Relaxed surfaces of OsP4 (P-1)

Miller indices refer to the conventional cell with roughly a = 4.7 Å, b = 7.2 Å, c = 7.6 Å, alpha = 111.2°, beta = 90.4°, gamma = 100.5°. A slab's termination, or an adsorbate's site, needn't be the most stable one. Unless it was free, the lattice is the bulk crystal's, which may come from another functional.

A (111) slab (9 Os and 36 P atoms), relaxed in RPBE:
45
Lattice="9.0311 0 0 -1.0136 9.3145 0 0 0 21.3549" pbc="T T F"
P 6.939 3.876 7.139
P 2.99 7.943 7.092
P 0.373 6.155 7.304
P 0.775 0.223 7.43
P 6.067 7.025 7.654
P 1.928 4.747 8.046
Os 4.028 5.965 7.956
Os 6.516 9.277 7.973
P 5.164 0.189 8.149
Os 1.474 2.321 8.113
P 3.836 2.087 8.247
P 8.087 2.29 8.157
P 4.989 3.905 8.277
P 1.134 8.014 8.34
P 7.608 5.574 8.473
P 1.478 1.32 10.141
P 4.261 6.352 10.119
P 6.811 8.832 10.122
P 7.271 2.825 10.167
P 1.241 4.68 10.226
P 4.486 0.267 10.306
Os 4.868 2.696 10.522
Os 1.385 8.518 10.677
Os 7.947 5.025 10.833
P -0.702 7.455 11.049
P 2.543 3.041 11.129
P 8.554 1.369 11.236
P 5.544 4.896 11.188
P 2.305 6.402 11.214
P 4.991 8.203 11.233
P 5.207 2.147 12.882
P 1.636 9.022 13.015
P 7.826 3.816 13.078
P -0.053 5.635 13.108
Os 2.31 5.4 13.242
P 4.727 5.431 13.198
P 7.65 7.532 13.206
P 1.856 2.975 13.309
Os 8.787 1.756 13.399
Os 5.286 7.759 13.382
P 6.748 0.697 13.701
P 3.009 7.498 13.925
P 3.411 1.566 14.051
P 5.876 3.845 14.216
P -0.22 9.093 14.263

A (111) slab with H added as an adsorbate (1 H, 9 Os and 36 P atoms), relaxed in RPBE with the first 24 atoms held:
46
Lattice="9.0311 0 0 -1.0136 9.3145 0 0 0 21.3549" pbc="T T F"
P 2.99 7.943 5.842
P 6.939 3.876 5.889
P 0.373 6.155 6.054
P 0.775 0.223 6.18
P 6.067 7.025 6.404
Os 4.028 5.965 6.706
Os 6.516 9.277 6.723
P 1.928 4.747 6.796
P 5.164 0.189 6.899
Os 1.474 2.321 6.863
P 8.087 2.29 6.907
P 3.836 2.087 6.997
P 4.989 3.905 7.027
P 1.134 8.014 7.09
P 7.608 5.574 7.223
P 1.478 1.32 8.891
P 7.271 2.825 8.917
P 4.261 6.352 8.869
P 6.811 8.832 8.872
P 1.241 4.68 8.976
P 4.486 0.267 9.056
Os 4.868 2.696 9.272
Os 1.385 8.518 9.427
Os 7.947 5.025 9.583
P -0.698 7.451 9.788
P 2.547 3.029 9.856
P 5.54 4.9 9.947
P 8.553 1.374 9.991
P 2.307 6.392 9.972
P 4.985 8.204 9.984
P 5.211 2.151 11.634
P 1.608 9.063 11.746
P 7.822 3.829 11.822
P -0.046 5.645 11.885
P 7.656 7.538 11.938
P 1.854 2.996 12.018
Os 2.31 5.419 12.017
P 4.72 5.449 11.97
Os 8.785 1.773 12.149
Os 5.291 7.769 12.134
P 6.739 0.702 12.475
P 2.978 7.576 12.682
P 3.399 1.599 12.791
P 5.876 3.852 12.966
P -0.23 9.107 13.012
H 2.722 7.865 14.063

A (111) slab with H added as an adsorbate (1 H, 9 Os and 36 P atoms), relaxed in RPBE with the first 24 atoms held:
46
Lattice="9.0311 0 0 -1.0136 9.3145 0 0 0 21.3549" pbc="T T F"
P 2.99 7.943 5.842
P 6.939 3.876 5.889
P 0.373 6.155 6.054
P 0.775 0.223 6.18
P 6.067 7.025 6.404
Os 4.028 5.965 6.706
Os 6.516 9.277 6.723
P 1.928 4.747 6.796
P 5.164 0.189 6.899
Os 1.474 2.321 6.863
P 8.087 2.29 6.907
P 3.836 2.087 6.997
P 4.989 3.905 7.027
P 1.134 8.014 7.09
P 7.608 5.574 7.223
P 1.478 1.32 8.891
P 7.271 2.825 8.917
P 4.261 6.352 8.869
P 6.811 8.832 8.872
P 1.241 4.68 8.976
P 4.486 0.267 9.056
Os 4.868 2.696 9.272
Os 1.385 8.518 9.427
Os 7.947 5.025 9.583
P -0.707 7.456 9.793
P 2.544 3.051 9.892
P 5.543 4.897 9.938
P 8.552 1.363 9.988
P 2.302 6.404 9.952
P 4.982 8.196 9.977
P 5.209 2.135 11.634
P 7.823 3.809 11.837
P 1.622 9.024 11.765
P -0.055 5.63 11.858
P 7.667 7.535 11.949
Os 2.317 5.398 11.987
P 4.729 5.42 11.955
P 1.854 2.973 12.1
Os 8.782 1.749 12.16
Os 5.308 7.728 12.302
P 6.769 0.69 12.486
P 3.005 7.474 12.647
P 3.415 1.554 12.812
P 5.876 3.833 12.975
P -0.224 9.079 13.03
H 5.734 7.275 13.842

A (11-2) slab (9 Os and 36 P atoms), relaxed in RPBE:
45
Lattice="8.9708 0 0 -1.0982 9.3049 0 0 0 21.502" pbc="T T F"
P 0.718 5.346 7.145
P 4.11 1.39 7.317
P 0.34 8.671 7.347
P 7.139 0.47 7.421
P 3.975 4.87 7.394
P 7.151 3.73 7.747
Os 6.053 5.733 8
P -0.717 6.766 8.034
Os 0.405 3.226 8.122
P 2.81 3.023 8.199
Os 2.588 8.504 8.156
P 2.411 6.155 8.251
P 5.01 7.985 8.269
P 0.114 0.834 8.488
P 5.936 2.028 8.506
P 5.925 4.948 10.125
P -0.094 7.182 10.182
P 0.079 3.756 10.277
P 2.473 8.962 10.295
P 3.304 2.837 10.388
P 5.785 8.287 10.378
Os 2.257 6.687 10.591
Os 0 0 10.751
Os 5.615 2.617 10.911
P 2.088 1.018 11.124
P 4.569 6.468 11.114
P 5.399 0.343 11.207
P 7.793 5.549 11.225
P 7.967 2.123 11.32
P 1.948 4.357 11.377
P 1.936 7.277 12.996
P 7.759 8.47 13.014
P 2.863 1.32 13.233
Os 5.285 0.801 13.346
P 5.461 3.15 13.251
P 5.062 6.282 13.304
Os 7.468 6.079 13.38
P 8.59 2.539 13.468
Os 1.82 3.572 13.502
P 0.722 5.575 13.755
P 3.898 4.435 14.108
P 0.734 8.835 14.081
P 7.532 0.634 14.155
P 3.762 7.915 14.186
P 7.155 3.959 14.357

A (11-2) slab with H added as an adsorbate (1 H, 9 Os and 36 P atoms), relaxed in RPBE with the first 24 atoms held:
46
Lattice="8.9708 0 0 -1.0982 9.3049 0 0 0 21.502" pbc="T T F"
P 0.718 5.346 5.895
P 4.11 1.39 6.067
P 3.975 4.87 6.144
P 0.34 8.671 6.097
P 7.139 0.47 6.171
P 7.151 3.73 6.497
Os 6.053 5.733 6.75
P -0.717 6.766 6.784
P 2.81 3.023 6.949
Os 0.405 3.226 6.872
Os 2.588 8.504 6.906
P 2.411 6.155 7.001
P 5.01 7.985 7.019
P 0.114 0.834 7.238
P 5.936 2.028 7.256
P 5.925 4.948 8.875
P -0.094 7.182 8.932
P 0.079 3.756 9.027
P 2.473 8.962 9.045
P 3.304 2.837 9.138
P 5.785 8.287 9.128
Os 2.257 6.687 9.341
Os 0 0 9.501
Os 5.615 2.617 9.661
P 2.086 1.014 9.857
P 4.571 6.471 9.867
P 5.402 0.346 9.96
P 7.792 5.55 9.983
P 7.956 2.117 10.059
P 1.947 4.35 10.138
P 1.936 7.237 11.75
P 7.813 8.419 11.728
P 2.86 1.315 11.963
P 5.453 3.137 12.015
Os 5.254 0.781 12.111
Os 7.472 6.065 12.145
P 5.083 6.274 12.055
P 8.611 2.574 12.206
Os 1.837 3.557 12.259
P 0.734 5.569 12.59
P 7.562 0.616 12.744
P 0.761 8.821 12.827
P 3.911 4.434 12.877
P 3.761 7.907 12.935
P 7.15 3.938 13.126
H 7.812 0.49 14.149

A (11-2) slab with H added as an adsorbate (1 H, 9 Os and 36 P atoms), relaxed in RPBE with the first 24 atoms held:
46
Lattice="8.9708 0 0 -1.0982 9.3049 0 0 0 21.502" pbc="T T F"
P 0.718 5.346 5.895
P 4.11 1.39 6.067
P 3.975 4.87 6.144
P 0.34 8.671 6.097
P 7.139 0.47 6.171
P 7.151 3.73 6.497
Os 6.053 5.733 6.75
P -0.717 6.766 6.784
P 2.81 3.023 6.949
Os 0.405 3.226 6.872
Os 2.588 8.504 6.906
P 2.411 6.155 7.001
P 5.01 7.985 7.019
P 0.114 0.834 7.238
P 5.936 2.028 7.256
P 5.925 4.948 8.875
P -0.094 7.182 8.932
P 0.079 3.756 9.027
P 2.473 8.962 9.045
P 3.304 2.837 9.138
P 5.785 8.287 9.128
Os 2.257 6.687 9.341
Os 0 0 9.501
Os 5.615 2.617 9.661
P 2.085 1.02 9.874
P 4.576 6.465 9.861
P 5.4 0.343 9.954
P 7.799 5.523 9.959
P 7.966 2.126 10.08
P 1.957 4.368 10.112
P 1.95 7.298 11.754
P 7.768 8.472 11.769
P 2.869 1.32 11.979
P 5.49 3.157 12.015
P 5.07 6.286 12.048
Os 5.294 0.808 12.092
P 8.575 2.561 12.234
Os 1.814 3.6 12.244
Os 7.48 6.113 12.286
P 0.702 5.577 12.475
P 3.904 4.443 12.837
P 0.735 8.851 12.837
P 7.541 0.636 12.887
P 3.779 7.915 12.942
P 7.148 3.926 13.209
H 7.015 6.702 13.76
